Relaxed structures from a DFT study of these cases:
- the reaction Pd* + Cl* + Hacac(g) → Pd(acac)* + HCl(g) at a top Pd atom (originally bonded to 4 Cl) on α-PdCl2(110)
- the reaction Pd(acac)* + Cl* → Pd vacancy + PdCl(acac)(g) at a top Pd atom (originally bonded to 4 Cl) on α-PdCl2(110)
- the reaction Pd* + 2 Cl* → Pd vacancy + PdCl2(g) at a top Pd atom (originally bonded to 4 Cl) on α-PdCl2(110)
- the reaction Pd* + 2 Cl* + Hacac(g) → Pd vacancy + PdCl(acac)(g) + HCl(g) at a top Pd atom (originally bonded to 4 Cl) on α-PdCl2(110)
- the vacancy left by removing a top Pd atom (originally bonded to 4 Cl) and 2 Cl on α-PdCl2(110)
- the etch reaction PdCl2(s) + Hacac(g) → PdCl(acac)(g) + HCl(g) of bulk PdCl2 (Pnnm)
- a top Pd atom (originally bonded to 4 Cl) carrying 1 acac (the surface has 1 Cl fewer) on α-PdCl2(110)

They can include metastable forms and reference structures, such as a clean host or a free molecule. Learned potentials proposed many of the starting structures, and made any amorphous part.

A slab (C5Cl47H7O2Pd24), relaxed in r2SCAN+rVV10 with the first 20 atoms held:
85
Lattice="13.2985 0 0 6.4494 11.6299 0 0 0 30" pbc="T T F"
Cl 9.604 1.729 6
Cl 7.892 4.637 6
Cl 6.179 7.544 6
Cl 17.766 10.452 6
Cl 6.134 1.641 6.928
Cl 4.422 4.548 6.93
Cl 16.008 7.456 6.928
Cl 14.296 10.364 6.93
Pd 11.44 0.853 7.105
Pd 3.921 2.296 7.088
Pd 9.727 3.76 7.105
Pd 15.507 5.203 7.088
Pd 8.015 6.668 7.105
Pd 13.795 8.111 7.088
Pd 6.303 9.575 7.104
Pd 12.083 11.018 7.088
Cl 3.413 0.039 7.16
Cl 1.701 2.946 7.162
Cl 13.287 5.854 7.16
Cl 11.575 8.761 7.162
Cl 11.588 2.891 8.175
Cl 9.886 5.815 8.152
Cl 8.158 8.709 8.181
Cl 6.458 11.627 8.165
Cl 6.881 4.038 9.492
Cl 16.735 9.84 9.504
Cl 8.529 1.102 9.556
Cl 5.106 6.9 9.576
Cl 14.955 6.841 10.222
Cl 5.086 1.039 10.401
Cl 12.236 5.232 10.547
Pd 12.749 7.495 10.529
Cl 13.259 9.756 10.486
Pd 10.396 0.24 10.617
Pd 8.704 3.154 10.614
Cl 3.387 3.954 10.598
Pd 14.463 4.607 10.595
Pd 6.987 6.053 10.626
Pd 5.259 8.956 10.628
Pd 11.044 10.412 10.594
Pd 2.881 1.7 10.654
Cl 8.828 11.072 10.698
Cl 10.544 8.163 10.8
Cl 13.991 2.372 10.989
Cl 10.519 2.262 11.745
Cl 8.876 5.208 11.674
Cl 18.712 11.013 11.679
Cl 7.078 8.068 11.762
Cl 5.817 3.432 12.879
Cl 15.655 9.242 12.936
Cl 7.415 0.467 13.025
Cl 3.944 6.245 13.057
Cl 13.849 6.392 13.427
Cl 12.184 9.118 14.05
Cl 3.987 0.403 14.1
Pd 7.589 2.523 14.059
Pd 5.851 5.419 14.066
Pd 11.737 6.83 14.12
Pd 17.396 8.294 14.114
Cl 7.765 10.46 14.079
Pd 15.724 11.233 14.092
Pd 9.974 9.753 14.15
Cl 12.836 1.564 14.53
Cl 9.513 7.517 14.52
Pd 1.777 1.005 14.577
Cl 11.311 4.598 14.569
Cl 7.713 4.563 15.148
H 4.609 2.696 15.198
Pd 13.337 3.71 15.229
Cl 17.523 10.315 15.231
Cl 9.301 1.583 15.301
Cl 5.827 7.353 15.343
O 1.913 2.936 15.467
C 2.88 3.625 16.01
H 14.945 7.784 16.01
C 4.179 2.918 16.176
O 13.719 5.401 16.179
C 2.753 4.934 16.437
C 14.898 5.745 16.484
H 4.021 1.963 16.682
H 4.887 3.522 16.739
H 3.66 5.389 16.811
C 15.028 7.172 16.916
H 15.98 7.376 17.399
H 14.197 7.445 17.565

A slab (C5Cl47H7O2Pd24), relaxed in r2SCAN+rVV10 with the first 20 atoms held:
85
Lattice="13.2985 0 0 6.4494 11.6299 0 0 0 30" pbc="T T F"
Cl 9.604 1.729 6
Cl 7.892 4.637 6
Cl 6.179 7.544 6
Cl 17.766 10.452 6
Cl 6.134 1.641 6.928
Cl 4.422 4.548 6.93
Cl 16.008 7.456 6.928
Cl 14.296 10.364 6.93
Pd 11.44 0.853 7.105
Pd 3.921 2.296 7.088
Pd 9.727 3.76 7.105
Pd 15.507 5.203 7.088
Pd 8.015 6.668 7.105
Pd 13.795 8.111 7.088
Pd 6.303 9.575 7.104
Pd 12.083 11.018 7.088
Cl 3.413 0.039 7.16
Cl 1.701 2.946 7.162
Cl 13.287 5.854 7.16
Cl 11.575 8.761 7.162
Cl 11.582 2.9 8.175
Cl 9.886 5.808 8.163
Cl 8.157 8.709 8.181
Cl 6.465 11.624 8.152
Cl 6.862 4.03 9.498
Cl 16.754 9.855 9.491
Cl 8.534 1.088 9.558
Cl 5.096 6.913 9.577
Cl 3.374 3.928 10.226
Cl 13.262 9.741 10.402
Cl 5.1 1.031 10.486
Pd 2.875 1.682 10.532
Pd 10.415 0.247 10.614
Cl 13.947 2.331 10.552
Pd 8.688 3.141 10.615
Pd 14.48 4.582 10.596
Pd 6.971 6.051 10.626
Cl 14.986 6.842 10.597
Pd 5.268 8.969 10.626
Pd 11.049 10.405 10.594
Pd 12.77 7.492 10.652
Cl 10.551 8.148 10.695
Cl 8.84 11.059 10.8
Cl 12.296 5.252 10.985
Cl 10.513 2.266 11.747
Cl 8.849 5.191 11.671
Cl 18.745 11.032 11.672
Cl 7.075 8.071 11.763
Cl 5.82 3.379 12.927
Cl 15.709 9.22 12.877
Cl 7.436 0.421 13.03
Cl 3.957 6.214 13.06
Cl 2.451 3.18 13.436
Cl 4.024 0.401 14.058
Pd 1.806 1.118 14.119
Pd 7.586 2.469 14.091
Pd 5.827 5.358 14.111
Cl 9.505 7.514 14.071
Pd 17.462 8.284 14.065
Cl 12.175 9.085 14.106
Pd 9.957 9.788 14.15
Pd 15.77 11.208 14.059
Cl 11.029 4.631 14.525
Cl 7.776 10.469 14.515
Cl 12.943 1.825 14.56
Pd 11.628 6.86 14.578
Cl 17.619 10.329 15.144
Pd 13.145 4.025 15.231
Cl 7.663 4.493 15.221
H 14.481 8.506 15.198
Cl 9.326 1.53 15.306
Cl 5.84 7.323 15.345
O 13.374 6.037 15.484
C 14.451 6.545 16.019
O 14.807 3.532 16.183
C 14.47 8.025 16.178
C 15.532 5.797 16.445
C 15.675 4.394 16.499
H 3.788 2.809 16.664
H 4.508 4.444 16.688
H 15.344 8.35 16.735
H 13.561 8.354 16.687
H 16.373 6.365 16.817
C 3.667 3.831 17.016
H 3.655 3.832 18.109

A slab (C5Cl47H7O2Pd24), relaxed in r2SCAN+rVV10 with the first 20 atoms held:
85
Lattice="13.2985 0 0 6.4494 11.6299 0 0 0 30" pbc="T T F"
Cl 9.604 1.729 6
Cl 7.892 4.637 6
Cl 6.179 7.544 6
Cl 17.766 10.452 6
Cl 6.134 1.641 6.928
Cl 4.422 4.548 6.93
Cl 16.008 7.456 6.928
Cl 14.296 10.364 6.93
Pd 11.44 0.853 7.105
Pd 3.921 2.296 7.088
Pd 9.727 3.76 7.105
Pd 15.507 5.203 7.088
Pd 8.015 6.668 7.105
Pd 13.795 8.111 7.088
Pd 6.303 9.575 7.104
Pd 12.083 11.018 7.088
Cl 3.413 0.039 7.16
Cl 1.701 2.946 7.162
Cl 13.287 5.854 7.16
Cl 11.575 8.761 7.162
Cl 0.015 0 8.157
Cl 11.602 2.911 8.159
Cl 9.877 5.799 8.181
Cl 8.17 8.717 8.161
Cl 8.545 1.098 9.462
Cl 6.78 3.973 9.531
Cl 5.093 6.917 9.483
Cl 16.714 9.791 9.467
Cl 13.252 9.776 10.231
Cl 3.332 3.959 10.344
Cl 5.068 1.055 10.397
Pd 10.408 0.219 10.528
Pd 11.039 10.428 10.52
Pd 2.854 1.71 10.606
Pd 8.655 3.117 10.591
Pd 6.932 6.03 10.581
Cl 10.562 8.163 10.648
Pd 5.265 8.948 10.57
Cl 15.027 6.902 10.697
Pd 12.809 7.567 10.707
Cl 8.829 11.077 10.793
Cl 13.95 2.405 10.869
Pd 14.506 4.661 10.902
Cl 12.364 5.424 11.506
Cl 10.541 2.237 11.611
Cl 18.715 10.998 11.641
Cl 8.725 5.149 11.713
Cl 7.109 8.073 11.674
Cl 7.721 0.319 12.957
Cl 4.196 6.087 12.999
Cl 15.86 9.069 12.958
Cl 5.868 3.123 13.081
Pd 11.55 6.324 13.603
Cl 12.442 8.542 13.722
Cl 10.797 11.542 13.83
Cl 2.585 2.867 13.872
Cl 10.793 4.253 13.989
Pd 17.63 8.115 14.108
Pd 15.961 11.058 14.115
Pd 2.162 0.618 14.23
Pd 7.712 2.277 14.185
Pd 5.93 5.141 14.206
Pd 10.335 9.319 14.312
Cl 13.302 1.275 14.659
Cl 8.169 10.025 14.72
Cl 9.955 7.168 15.044
Cl 9.553 1.413 15.302
Pd 14.08 3.387 15.258
Cl 6.042 7.157 15.333
Cl 17.724 10.107 15.281
H 14.918 7.839 15.352
Cl 7.578 4.176 15.505
O 14.827 5.185 15.595
C 14.196 6.067 16.269
C 14.901 7.389 16.348
O 12.559 3.591 16.494
H 15.937 7.233 16.652
C 12.96 5.907 16.898
H 10.133 4.562 17.002
C 12.235 4.715 16.996
H 14.411 8.074 17.035
H 12.548 6.773 17.396
C 10.932 4.692 17.737
H 10.761 5.61 18.294
H 10.903 3.832 18.406

A slab (C5Cl47H7O2Pd24), relaxed in r2SCAN+rVV10 with the first 20 atoms held:
85
Lattice="13.2985 0 0 6.4494 11.6299 0 0 0 30" pbc="T T F"
Cl 9.604 1.729 6
Cl 7.892 4.637 6
Cl 6.179 7.544 6
Cl 17.766 10.452 6
Cl 6.134 1.641 6.928
Cl 4.422 4.548 6.93
Cl 16.008 7.456 6.928
Cl 14.296 10.364 6.93
Pd 11.44 0.853 7.105
Pd 3.921 2.296 7.088
Pd 9.727 3.76 7.105
Pd 15.507 5.203 7.088
Pd 8.015 6.668 7.105
Pd 13.795 8.111 7.088
Pd 6.303 9.575 7.104
Pd 12.083 11.018 7.088
Cl 3.413 0.039 7.16
Cl 1.701 2.946 7.162
Cl 13.287 5.854 7.16
Cl 11.575 8.761 7.162
Cl 0.01 0 8.158
Cl 11.602 2.902 8.156
Cl 9.884 5.812 8.158
Cl 8.166 8.712 8.166
Cl 8.543 1.109 9.5
Cl 6.841 4.023 9.527
Cl 16.716 9.811 9.505
Cl 5.117 6.904 9.56
Cl 5.096 1.046 10.322
Cl 14.984 6.856 10.36
Cl 13.272 9.775 10.496
Pd 11.049 10.423 10.533
Pd 10.408 0.237 10.563
Pd 2.894 1.702 10.628
Pd 8.707 3.15 10.582
Pd 14.49 4.61 10.645
Cl 12.272 5.259 10.601
Pd 6.989 6.057 10.621
Pd 12.771 7.515 10.552
Pd 5.271 8.962 10.605
Cl 8.827 11.074 10.591
Cl 3.408 3.955 10.653
Cl 10.557 8.17 10.752
Cl 14.01 2.374 11.006
Cl 10.575 2.276 11.635
Cl 18.718 11.024 11.649
Cl 8.868 5.192 11.668
Cl 7.122 8.103 11.704
Cl 7.519 0.503 12.979
Cl 5.808 3.404 12.986
Cl 15.689 9.231 12.98
Cl 4.025 6.279 13.078
Cl 4.031 0.333 13.646
Cl 13.966 6.437 13.87
Pd 7.684 2.551 14.036
Cl 11.552 4.517 13.994
Pd 11.723 6.858 14.032
Pd 15.834 11.274 14.043
Pd 5.922 5.434 14.098
Pd 17.519 8.35 14.084
Cl 12.13 9.132 14.071
Pd 9.915 9.778 14.054
Cl 7.747 10.639 14.224
Cl 9.484 7.495 14.361
Pd 2.131 1.164 14.673
Pd 13.668 4.417 14.967
O 2.954 2.924 15.077
Cl 9.512 1.672 15.151
Cl 7.79 4.566 15.17
Cl 6.034 7.462 15.22
Cl 17.655 10.396 15.165
H 5.393 1.679 15.444
Cl 13.505 2.141 15.588
C 3.89 3.122 15.928
C 4.849 2.045 16.317
O 15.028 5.127 16.292
C 4 4.382 16.517
H 4.295 1.194 16.723
C 2.934 5.28 16.653
H 16.277 7.396 16.736
H 5.555 2.403 17.063
H 4.908 4.609 17.057
C 16.463 6.558 17.415
H 4.177 6.632 17.802
H 15.739 6.636 18.227

A molecule (C5ClH7O2Pd), relaxed in r2SCAN+rVV10:
16
C5ClH7O2Pd
Pd 0.221 0.387 -2.572
Cl -0.984 0.642 -4.435
O 1.601 0.206 -1.169
C 1.336 0.016 0.058
C 2.536 -0.093 0.952
C 0.049 -0.091 0.6
C -1.145 -0.009 -0.112
C -2.458 -0.138 0.608
O -1.297 0.176 -1.368
H 2.259 -0.276 1.987
H 3.116 0.829 0.887
H 3.176 -0.901 0.596
H -0.026 -0.252 1.665
H -3.037 -0.945 0.158
H -3.029 0.782 0.477
H -2.317 -0.333 1.668
